Relaxed structures: C2/c SrAl4O7(110) on C2/c CaAl4O7(110)

1 cell of SrAl4O7(110) on 1 of CaAl4O7(110), with [001] along [001]; the film is strained by −1.2% and −2.1% in the plane and +1.6% along its normal. The learned potential PET-MAD placed the film on the substrate, for up to three pairs of terminations. DFT then relaxed up to 6 Å on each side of the interface, with the rest of the substrate held and the rest of the film rigid, and the same atoms of each slab alone.

The interface (48 Al, 6 Ca, 84 O and 6 Sr atoms), relaxed in r2SCAN+rVV10:
144
Lattice="5.441 0 0 -1.8391 7.5744 0 0 0 56" pbc="T T F"
O 2.702 5.923 6.534
Al 4.141 5.222 7.015
O 2.099 1.911 7.16
O -0.078 6.343 7.293
Ca 0.384 0.714 7.485
Al 1.546 6.052 7.845
O 4.189 3.77 7.925
Al 2.567 2.975 8.373
O 1.46 4.41 8.631
O 2.264 7.305 8.809
Al -0.067 3.699 9.29
O 0.314 2.017 9.517
O 3.052 2.376 9.974
Al 3.607 0.711 10.145
O -0.59 4.668 10.605
O 0.196 7.552 10.688
Al 0.885 1.298 11.012
O 4.749 0.564 11.519
Al 0.093 5.973 11.518
Ca 3.123 3.783 11.932
O 1.704 5.653 12.112
O 1.395 2.272 12.334
Al 2.81 6.856 12.763
O -1.017 6.198 12.867
O 4.542 3.363 13.763
Al 0.715 2.705 13.867
O 2.13 7.289 14.296
O 1.822 3.908 14.519
Ca 0.402 5.778 14.698
O 0.608 1.424 15.114
Al 3.436 3.602 15.11
Al 4.481 0.691 15.621
O 3.329 2.015 15.933
O 4.116 4.92 16.005
Al 1.76 1.302 16.468
O 0.402 7.202 16.673
O 3.123 7.543 17.145
Al 3.604 5.869 17.35
O 1.249 2.251 17.813
O 2.036 5.156 17.885
Al 0.884 6.48 18.197
Al 1.929 3.569 18.708
O -0.685 5.747 18.704
Ca 4.962 1.393 19.12
O 3.543 3.262 19.299
O 1.395 7.456 19.521
Al -0.791 4.465 19.951
O 0.822 3.808 20.055
O 0.94 0.973 20.951
Al 2.554 0.315 21.055
O 3.97 4.899 21.484
O 3.661 1.518 21.706
Ca 2.242 3.388 21.886
Al -0.167 1.212 22.295
O 0.609 6.607 22.306
Al -0.96 5.873 22.812
O 3.328 7.199 23.12
O 0.518 2.534 23.181
Al 1.766 6.479 23.657
O 2.232 4.8 23.855
O -0.503 5.15 24.346
Al 0.016 3.484 24.527
O 1.27 7.392 25.026
O 3.889 2.746 25.056
Al 2.751 4.086 25.373
Al 3.782 1.161 25.886
O 1.169 3.365 25.882
Ca -0.436 6.578 26.402
O -0.061 0.876 26.534
O 3.277 5.018 26.726
Al 1.063 2.091 27.129
O 2.643 1.374 27.2
O 1.06 6.143 28.241
Al 2.654 5.429 28.286
O 0.489 2.569 28.69
O 3.803 6.612 28.873
Sr 4.122 0.973 29.137
O 2.586 4.183 29.578
Al -0.076 6.329 29.57
Al 1.01 3.464 30.061
O -0.158 4.762 30.407
O 2.321 0.06 30.547
Al 3.715 4.088 30.962
O 4.106 2.416 31.243
O 1.387 2.708 31.584
Al 1.788 1.037 31.853
O 3.194 5.044 32.285
O 0.217 0.357 32.401
Al 4.496 1.659 32.76
O 2.911 0.958 33.243
Al 3.744 6.365 33.242
Sr 1.409 4.142 33.735
O -0.144 6.099 33.971
O -0.419 2.526 34.148
O 2.576 6.533 34.537
Al 1.01 7.288 34.532
Al 4.485 2.991 35.727
O 2.918 3.747 35.721
O 2.31 0.181 36.109
O 0.197 4.181 36.287
Sr -1.355 6.138 36.524
O 4.41 1.753 37.014
Al 1.749 3.921 37.016
Al 2.825 1.056 37.5
O 1.663 2.355 37.852
O 2.29 5.244 37.978
Al 0.092 1.675 38.397
O 0.485 0.004 38.662
O 3.2 0.308 39.024
Al 1.754 6.212 39.289
O -0.444 2.643 39.708
O 0.183 5.531 39.833
Al -0.979 6.83 40.186
Al 0.097 3.966 40.67
O 2.877 6.133 40.672
Sr 3.201 1.748 41.162
O 1.649 3.706 41.398
O 1.374 0.133 41.576
O 4.369 4.14 41.965
Al 2.802 4.895 41.96
O 4.711 1.354 43.148
Al 0.836 0.598 43.154
O 2.264 5.362 43.537
O 1.989 1.787 43.715
Sr 0.437 3.745 43.952
Al 3.54 1.51 44.443
O -1.075 6.934 44.448
Al 2.781 6.231 44.932
O 1.616 7.525 45.277
O 4.093 2.821 45.414
Al 0.051 6.843 45.841
O 0.472 5.157 46.056
O 3.2 5.474 46.449
Al 3.594 3.81 46.709
O 1.347 0.275 47.131
O 2.073 3.139 47.41
Al 0.956 4.567 47.645
O -0.671 3.756 48.088
Al 2.024 1.49 48.161
Sr 3.356 6.679 48.715
O 3.618 1.186 48.772
O 1.33 5.624 48.899
Al 4.853 2.295 48.986
O 0.851 1.586 49.466

The slab of C2/c CaAl4O7(110) alone (24 Al, 6 Ca and 42 O atoms), relaxed in r2SCAN+rVV10:
72
Lattice="5.441 0 0 -1.8391 7.5744 0 0 0 34.56" pbc="T T F"
O 2.702 5.923 6.907
Al 4.141 5.222 7.387
O 2.099 1.911 7.532
O -0.078 6.343 7.666
Ca 0.384 0.714 7.857
Al 1.546 6.052 8.218
O 4.189 3.77 8.298
Al 2.567 2.975 8.745
O 1.46 4.41 9.003
O 2.264 7.305 9.181
Al -0.067 3.699 9.662
O 0.314 2.017 9.89
O 3.052 2.376 10.346
Al 3.607 0.711 10.517
O -0.59 4.668 10.977
O 0.196 7.552 11.06
Al 0.885 1.298 11.384
O 4.749 0.564 11.892
Al 0.093 5.973 11.89
Ca 3.123 3.783 12.305
O 1.704 5.653 12.484
O 1.395 2.272 12.706
Al 2.81 6.856 13.136
O -1.017 6.198 13.24
O 4.542 3.363 14.135
Al 0.715 2.705 14.239
O 2.13 7.289 14.669
O 1.822 3.908 14.891
Ca 0.402 5.778 15.071
O 0.608 1.424 15.486
Al 3.436 3.602 15.483
Al 4.481 0.691 15.993
O 3.329 2.015 16.305
O 4.116 4.92 16.377
Al 1.76 1.302 16.84
O 0.402 7.202 17.046
O 3.123 7.543 17.517
Al 3.604 5.869 17.722
O 1.249 2.251 18.185
O 2.036 5.156 18.258
Al 0.884 6.48 18.569
Al 1.929 3.569 19.08
O -0.685 5.747 19.077
Ca 4.962 1.393 19.492
O 3.543 3.262 19.671
O 1.395 7.456 19.894
Al -0.791 4.465 20.323
O 0.822 3.808 20.427
O 0.94 0.973 21.323
Al 2.554 0.315 21.427
O 3.97 4.899 21.856
O 3.661 1.518 22.079
Ca 2.242 3.388 22.258
Al -0.17 1.199 22.672
O 0.621 6.608 22.671
Al -0.954 5.879 23.171
O 3.333 7.194 23.504
O 0.517 2.502 23.588
Al 1.762 6.462 24.045
O 2.292 4.792 24.225
O -0.41 5.155 24.669
Al -0.014 3.477 24.9
O 1.256 7.436 25.383
O 3.896 2.755 25.543
Al 2.789 4.186 25.815
Al 3.802 1.123 26.345
O 1.166 3.401 26.267
Ca -0.498 6.464 26.683
O -0.016 0.829 26.905
O 3.294 5.211 27.044
Al 1.206 1.948 27.173
O 2.648 1.264 27.654

The strained slab of C2/c SrAl4O7(110) alone (24 Al, 42 O and 6 Sr atoms), relaxed in r2SCAN+rVV10:
72
Lattice="5.441 0 0 -1.8391 7.5744 0 0 0 34.56" pbc="T T F"
O 0.999 6.295 6.66
O 0.511 2.279 7.22
Al 2.433 5.598 7.158
Sr 3.942 1.208 7.403
O 3.671 6.703 7.353
O 2.518 4.128 8.036
Al -0.175 6.395 7.963
Al 0.89 3.319 8.483
O -0.226 4.746 8.717
O 2.342 0.037 8.993
Al 3.693 4.069 9.414
O 4.098 2.408 9.67
O 1.382 2.729 10.065
Al 1.793 1.042 10.283
O 3.193 5.066 10.704
O 0.229 0.36 10.843
Al 4.505 1.652 11.192
O 2.918 0.955 11.675
Al 3.747 6.375 11.681
Sr 1.409 4.142 12.171
O -0.144 6.099 12.407
O -0.419 2.526 12.585
O 2.576 6.533 12.974
Al 1.01 7.288 12.968
Al 4.485 2.991 14.163
O 2.918 3.747 14.157
O 2.31 0.181 14.546
O 0.197 4.181 14.724
Sr -1.355 6.138 14.96
O 4.41 1.753 15.45
Al 1.749 3.921 15.452
Al 2.825 1.056 15.936
O 1.663 2.355 16.289
O 2.29 5.244 16.414
Al 0.092 1.675 16.833
O 0.485 0.004 17.098
O 3.2 0.308 17.46
Al 1.754 6.212 17.725
O -0.444 2.643 18.144
O 0.183 5.531 18.269
Al -0.979 6.83 18.622
Al 0.097 3.966 19.106
O 2.877 6.133 19.108
Sr 3.201 1.748 19.599
O 1.649 3.706 19.835
O 1.374 0.133 20.012
O 4.369 4.14 20.401
Al 2.802 4.895 20.396
Al 0.836 0.598 21.59
O 4.711 1.354 21.585
O 2.264 5.362 21.973
O 1.989 1.787 22.151
Sr 0.437 3.745 22.388
Al 3.54 1.51 22.879
O -1.075 6.934 22.884
Al 2.781 6.231 23.368
O 1.616 7.525 23.713
O 4.093 2.821 23.851
Al 0.051 6.843 24.277
O 0.472 5.157 24.492
O 3.2 5.474 24.885
Al 3.594 3.81 25.145
O 1.347 0.275 25.567
O 2.073 3.139 25.846
Al 0.956 4.567 26.081
O -0.671 3.756 26.524
Al 2.024 1.49 26.597
O 3.618 1.186 27.209
Sr 3.356 6.679 27.151
O 1.33 5.624 27.335
Al 4.853 2.295 27.422
O 0.851 1.586 27.902
